Relaxed point defects in Mg2GeSe4 (Pnma)

Each is one defect in a periodic cell, named by the atoms that it adds and removes. Nearby atoms may have rearranged, and its site needn't be the most stable one. Unless it was free, the lattice is the bulk crystal's, which may come from another functional.

Mg in place of one Se atom (Ge8Mg17Se31, charge +3, atomic moments summing to 0.6 μB), loosely relaxed in r2SCAN:
56
Lattice="0 7.8565 -6.341 0 7.8565 6.341 13.5017 0 0" pbc="T T T"
Se 9.083 7.81 -4.766
Se 5.871 5.911 -4.746
Se 12.625 5.879 -4.715
Se 2.342 7.623 -4.737
Se 5.527 9.796 -4.491
Ge 1.262 5.778 -3.68
Mg 10.434 5.994 -3.231
Mg 6.915 7.891 -3.174
Mg 6.727 11.8 -3.085
Mg 3.31 9.436 -3.018
Ge 12.535 9.909 -2.623
Se 11.014 3.727 -1.758
Se 8.098 5.896 -1.786
Se 11.378 8.048 -1.694
Se 7.489 2.075 -1.595
Se 4.758 7.899 -1.566
Se 1.149 9.828 -1.56
Se 7.814 9.883 -1.575
Se 4.478 11.6 -1.6
Se 11.383 11.709 -1.599
Se 1.363 13.646 -1.429
Se 1.256 5.817 -1.296
Se 3.98 3.666 -1.15
Ge 5.406 1.885 -0.47
Ge 5.677 9.851 -0.54
Mg 9.62 1.856 -0.191
Mg 1.453 3.469 -0.187
Mg 3.842 6.093 -0.066
Mg 9.993 9.827 -0.062
Mg 0.095 7.913 -0.032
Mg 0.108 11.79 0.03
Mg 3.701 13.662 0.014
Mg 0.034 15.591 -0.012
Ge 8.038 5.922 0.546
Ge 7.999 13.792 0.544
Mg 11.57 4.305 0.631
Se 12.878 2.22 1.344
Se 12.287 9.842 1.382
Se 2.38 7.578 1.513
Se 9.172 11.974 1.501
Se 9.146 4.016 1.562
Se 5.897 5.847 1.583
Se 9.103 7.76 1.589
Se 2.349 11.821 1.605
Se 12.499 6.285 1.801
Se 5.58 9.853 1.801
Ge 1.225 5.75 2.566
Mg 6.993 11.81 2.981
Mg 3.191 9.699 3.067
Mg 6.751 7.871 3.163
Mg 10.333 5.984 3.365
Ge 12.279 9.763 3.716
Se 0.98 9.476 4.526
Se 7.97 5.942 4.554
Se 4.446 7.907 4.74
Se 11.205 7.997 4.897

Mg in place of one Se atom (Ge8Mg17Se31, charge +1, atomic moments summing to 0.6 μB), loosely relaxed in r2SCAN:
56
Lattice="0 7.8565 -6.341 0 7.8565 6.341 13.5017 0 0" pbc="T T T"
Se 2.347 7.888 -4.894
Se 5.828 5.925 -4.774
Se 9.052 7.806 -4.771
Se 5.572 9.836 -4.513
Ge 1.268 5.935 -3.621
Mg 10.47 6.004 -3.281
Mg 6.87 7.896 -3.184
Mg 3.294 9.499 -3.061
Mg 6.747 11.829 -3.116
Ge 12.478 9.85 -2.606
Se 10.997 3.736 -1.792
Se 8.083 5.915 -1.802
Se 7.566 2.075 -1.599
Se 4.7 7.911 -1.576
Se 11.353 7.985 -1.638
Se 1.11 9.745 -1.564
Se 7.8 9.885 -1.574
Se 4.483 11.627 -1.627
Se 11.354 11.663 -1.568
Se 1.339 13.608 -1.459
Se 4.042 3.674 -1.213
Se 1.129 5.598 -1.087
Ge 5.648 9.864 -0.558
Ge 5.457 1.911 -0.504
Mg 9.727 1.881 -0.143
Mg 3.66 6.106 -0.067
Mg 0.083 15.531 -0.11
Mg 10 9.809 -0.041
Mg 0.166 11.792 0.035
Mg 3.576 13.733 -0.014
Mg 1.542 3.358 0.143
Mg 0.147 7.815 0.083
Mg 11.717 4.385 0.535
Ge 8.021 5.937 0.536
Ge 7.969 13.788 0.536
Se 12.645 2.125 1.353
Se 12.318 9.845 1.38
Se 9.189 4.067 1.531
Se 5.872 5.872 1.547
Se 9.117 11.967 1.511
Se 2.39 7.565 1.614
Se 9.082 7.773 1.598
Se 2.36 11.903 1.612
Se 12.608 13.746 1.553
Se 5.565 9.867 1.788
Se 12.589 6.207 1.913
Ge 1.394 5.433 2.454
Mg 3.145 9.734 3.039
Mg 6.929 11.828 3.019
Mg 6.758 7.884 3.142
Mg 10.404 5.968 3.339
Ge 12.321 9.791 3.713
Se 8.004 5.951 4.54
Se 0.998 9.559 4.593
Se 4.496 7.931 4.707
Se 11.215 8.015 4.865

Mg in place of one Se atom (Ge8Mg17Se31, charge -3, atomic moments summing to 0.6 μB), relaxed in r2SCAN:
56
Lattice="0 7.8565 -6.341 0 7.8565 6.341 13.5017 0 0" pbc="T T T"
Mg 0.027 7.895 -6.178
Se 8.956 7.67 -4.868
Se 5.498 9.612 -4.782
Se 12.496 5.893 -4.698
Se 2.195 7.528 -4.544
Ge 1.136 5.681 -3.37
Mg 10.387 5.793 -3.22
Mg 6.777 7.823 -3.212
Mg 2.982 9.52 -3.135
Se 3.901 11.904 -2.917
Ge 12.214 9.795 -2.555
Se 7.988 5.793 -1.95
Se 7.74 9.819 -1.793
Se 11.311 3.811 -1.611
Se 11.221 7.868 -1.588
Se 4.586 8.237 -1.627
Se 11.177 11.688 -1.585
Se 4.708 3.697 -1.536
Se 0.876 9.778 -1.549
Se 1.102 13.778 -1.255
Ge 5.724 1.691 -0.749
Ge 5.528 10.375 -0.666
Se 1.786 5.908 -0.61
Se 1.612 2.258 -0.428
Mg 9.987 1.93 -0.154
Mg 9.799 9.799 -0.159
Mg 13.31 4.102 0.029
Mg 3.364 13.736 0.045
Mg 13.422 11.775 0.109
Mg 13.382 7.897 0.223
Ge 7.941 5.876 0.383
Ge 7.838 13.688 0.473
Mg 3.279 4.036 0.735
Mg 3.834 7.577 0.671
Se 5.736 5.799 1.329
Se 11.994 9.858 1.302
Se 12.175 1.99 1.465
Se 8.922 4.011 1.467
Se 8.971 7.701 1.482
Se 8.931 11.837 1.482
Se 5.687 13.603 1.508
Se 12.436 5.902 1.666
Se 2.236 11.746 1.684
Se 5.425 9.575 1.771
Se 1.829 8.138 2.11
Ge 1.299 5.72 2.608
Mg 6.635 3.779 2.924
Mg 6.744 7.704 3.049
Mg 6.734 11.568 3.019
Mg 10.362 5.95 3.204
Mg 2.985 9.929 3.621
Ge 12.728 9.793 3.659
Se 7.894 5.737 4.457
Se 7.863 9.639 4.57
Se 4.519 7.73 4.672
Se 11.346 7.964 4.795

Mg in place of one Ge atom (Ge7Mg17Se32, charge -2), relaxed in r2SCAN:
56
Lattice="0 7.8565 -6.341 0 7.8565 6.341 13.5017 0 0" pbc="T T T"
Se 5.795 5.902 -4.764
Se 2.239 7.754 -4.808
Se 12.526 5.888 -4.748
Se 9.032 7.717 -4.725
Se 5.53 9.819 -4.559
Ge 1.196 5.913 -3.748
Mg 10.353 5.886 -3.166
Mg 6.726 7.864 -3.074
Mg 3.235 9.812 -3.096
Mg 6.725 11.775 -3.077
Ge 12.323 9.822 -2.587
Se 7.999 5.854 -1.773
Se 4.438 7.843 -1.72
Se 7.831 9.819 -1.716
Se 4.44 11.794 -1.722
Se 11.222 3.804 -1.557
Se 11.275 7.952 -1.56
Se 0.979 9.821 -1.591
Se 11.271 11.689 -1.556
Se 7.721 1.963 -1.521
Se 4.47 3.824 -1.534
Se 1.203 5.874 -1.409
Se 1.202 13.765 -1.41
Mg 5.561 9.82 -0.578
Ge 5.55 1.959 -0.535
Mg 3.646 5.977 -0.079
Mg 9.789 9.819 -0.083
Mg 3.649 13.66 -0.084
Mg -0.001 0.007 -0.005
Mg 0 3.922 -0.004
Mg 0.022 7.856 0.006
Mg 0.022 11.786 0.005
Mg 9.846 1.963 0.054
Ge 7.936 5.903 0.566
Ge 7.937 13.742 0.566
Se 12.247 1.966 1.409
Se 12.233 9.822 1.391
Se 2.242 4.032 1.526
Se 9.025 4.067 1.613
Se 5.795 5.884 1.578
Se 12.526 5.895 1.594
Se 2.263 7.739 1.578
Se 9.025 7.751 1.599
Se 2.269 11.904 1.574
Se 9.02 11.891 1.596
Se 5.507 9.818 1.882
Ge 1.196 5.869 2.592
Mg 10.352 5.894 3.175
Mg 6.689 7.909 3.16
Mg 3.25 9.821 3.17
Mg 6.687 11.731 3.159
Ge 12.309 9.822 3.73
Se 8 5.931 4.569
Se 0.969 9.821 4.722
Se 4.465 7.955 4.8
Se 11.227 7.981 4.781

Ge in place of one Se atom (Ge9Mg16Se31, charge -2), loosely relaxed in r2SCAN:
56
Lattice="0 7.8565 -6.341 0 7.8565 6.341 13.5017 0 0" pbc="T T T"
Mg 0.004 7.863 -6.332
Se 2.266 7.774 -4.804
Se 9.015 7.719 -4.748
Se 5.583 9.761 -4.596
Ge 1.156 5.938 -3.721
Mg 3.096 9.837 -3.272
Mg 10.394 5.878 -3.161
Mg 6.754 7.823 -3.17
Ge 12.316 9.812 -2.58
Se 8.01 5.876 -1.786
Se 4.47 11.681 -1.677
Se 4.514 3.797 -1.631
Se 4.475 7.985 -1.638
Se 11.244 7.952 -1.552
Se 0.963 9.79 -1.578
Se 7.732 9.813 -1.596
Se 11.22 11.657 -1.552
Se 0.945 2 -1.539
Se 11.227 3.824 -1.549
Se 1.187 13.802 -1.365
Se 1.286 5.782 -1.348
Ge 5.574 1.952 -0.594
Ge 5.552 9.852 -0.589
Mg 9.877 1.976 0.003
Mg 9.895 9.812 0.013
Mg 0.037 11.822 -0.01
Mg 3.507 13.736 -0.045
Mg 13.485 3.955 0.123
Mg 3.565 6.037 0.057
Mg 0.035 7.815 0.057
Ge 7.954 5.916 0.57
Ge 7.921 13.737 0.554
Se 12.223 1.957 1.426
Ge 2.459 3.994 1.425
Se 12.251 9.861 1.397
Se 5.781 5.853 1.539
Se 5.76 13.724 1.546
Se 9.027 4.048 1.605
Se 12.513 5.943 1.642
Se 9.036 7.766 1.618
Se 2.205 7.862 1.613
Se 2.248 11.902 1.578
Se 9.002 11.891 1.596
Se 12.477 13.754 1.561
Se 5.507 9.813 1.763
Ge 1.316 5.738 2.551
Mg 6.742 3.9 3.128
Mg 6.725 7.832 3.144
Mg 10.411 5.909 3.178
Mg 3.092 9.83 3.162
Mg 6.735 11.762 3.155
Ge 12.324 9.83 3.743
Se 7.997 5.87 4.551
Se 4.494 7.954 4.716
Se 7.737 9.797 4.741
Se 11.214 7.993 4.795

Ge in place of one Se atom (Ge9Mg16Se31, charge -1, atomic moments summing to 0.5 μB), loosely relaxed in r2SCAN:
56
Lattice="0 7.8565 -6.341 0 7.8565 6.341 13.5017 0 0" pbc="T T T"
Mg 0.003 7.863 -6.322
Se 2.26 7.741 -4.766
Se 9.017 7.728 -4.744
Se 5.562 9.797 -4.597
Ge 1.16 5.9 -3.73
Mg 10.374 5.898 -3.165
Mg 6.757 7.847 -3.184
Mg 3.085 9.784 -3.219
Ge 12.319 9.812 -2.581
Se 8 5.887 -1.779
Se 4.513 3.807 -1.653
Se 0.942 2.004 -1.552
Se 11.183 3.802 -1.58
Se 4.481 7.977 -1.635
Se 11.245 7.954 -1.552
Se 0.96 9.797 -1.56
Se 7.726 9.821 -1.586
Se 4.486 11.681 -1.63
Se 11.227 11.659 -1.553
Se 1.259 5.839 -1.378
Se 1.205 13.805 -1.352
Ge 5.573 1.969 -0.594
Ge 5.558 9.834 -0.59
Mg 9.874 1.952 0.01
Mg 13.371 3.987 -0.022
Mg 3.572 6.016 0.009
Mg 9.89 9.812 0.016
Mg 0.027 11.815 -0.01
Mg 3.544 13.742 -0.026
Mg 0.029 7.834 0.06
Ge 7.952 5.902 0.562
Ge 7.926 13.743 0.55
Se 12.258 1.971 1.418
Se 12.256 9.841 1.408
Ge 2.473 3.962 1.464
Se 5.79 5.89 1.547
Se 9.024 4.044 1.597
Se 12.555 5.901 1.624
Se 9.029 7.748 1.609
Se 2.232 7.818 1.618
Se 2.25 11.891 1.582
Se 9.006 11.899 1.593
Se 5.77 13.746 1.553
Se 12.495 13.745 1.585
Se 5.508 9.823 1.745
Ge 1.307 5.757 2.592
Mg 6.749 3.92 3.145
Mg 6.744 11.774 3.148
Mg 10.41 5.886 3.17
Mg 6.736 7.852 3.154
Mg 3.104 9.827 3.161
Ge 12.312 9.813 3.742
Se 8.003 5.888 4.552
Se 4.484 7.972 4.726
Se 7.733 9.809 4.742
Se 11.227 7.971 4.786

Ge in place of one Mg atom (Ge9Mg15Se32, charge +2), relaxed in r2SCAN:
56
Lattice="0 7.8565 -6.341 0 7.8565 6.341 13.5017 0 0" pbc="T T T"
Se 2.146 7.791 -4.856
Se 9.021 7.761 -4.741
Se 5.493 9.81 -4.579
Ge 1.19 5.866 -3.753
Mg 10.289 5.93 -3.154
Mg 6.739 7.86 -3.165
Mg 3.158 9.9 -3.185
Ge 12.333 9.769 -2.584
Se 7.981 5.896 -1.76
Se 4.464 3.796 -1.608
Se 11.245 3.83 -1.566
Se 11.248 7.94 -1.555
Se 4.439 7.98 -1.638
Se 0.988 9.823 -1.608
Se 7.694 9.819 -1.579
Se 11.231 11.623 -1.586
Se 4.48 11.691 -1.614
Se 0.974 1.903 -1.506
Se 1.245 5.891 -1.431
Se 1.202 13.803 -1.362
Ge 5.555 1.954 -0.57
Ge 5.539 9.817 -0.58
Mg 9.813 1.97 0.02
Mg 0.001 3.973 0.021
Mg 3.673 5.904 -0.022
Mg 0.003 7.863 -0.001
Mg 9.83 9.806 0.016
Mg 13.498 11.751 -0.026
Mg 3.693 13.731 -0.028
Ge 7.961 5.891 0.572
Ge 7.95 13.755 0.561
Se 12.306 1.915 1.359
Se 12.259 9.835 1.428
Se 12.535 13.825 1.497
Se 9.021 4.017 1.602
Se 2.267 4.1 1.584
Se 5.807 5.892 1.574
Se 12.511 5.899 1.598
Se 9.064 7.727 1.63
Se 2.259 7.773 1.552
Se 2.257 11.892 1.558
Se 9.037 11.914 1.602
Se 5.793 13.749 1.582
Se 5.523 9.817 1.751
Ge 1.164 5.952 2.582
Mg 3.216 9.782 3.148
Mg 6.752 3.927 3.167
Mg 10.341 5.801 3.171
Mg 6.763 7.853 3.156
Mg 6.751 11.784 3.168
Ge 12.314 9.854 3.75
Se 8.01 5.901 4.569
Se 4.481 7.949 4.733
Se 11.352 7.929 4.849
Se 7.713 9.818 4.75
Ge 0 7.864 6.333
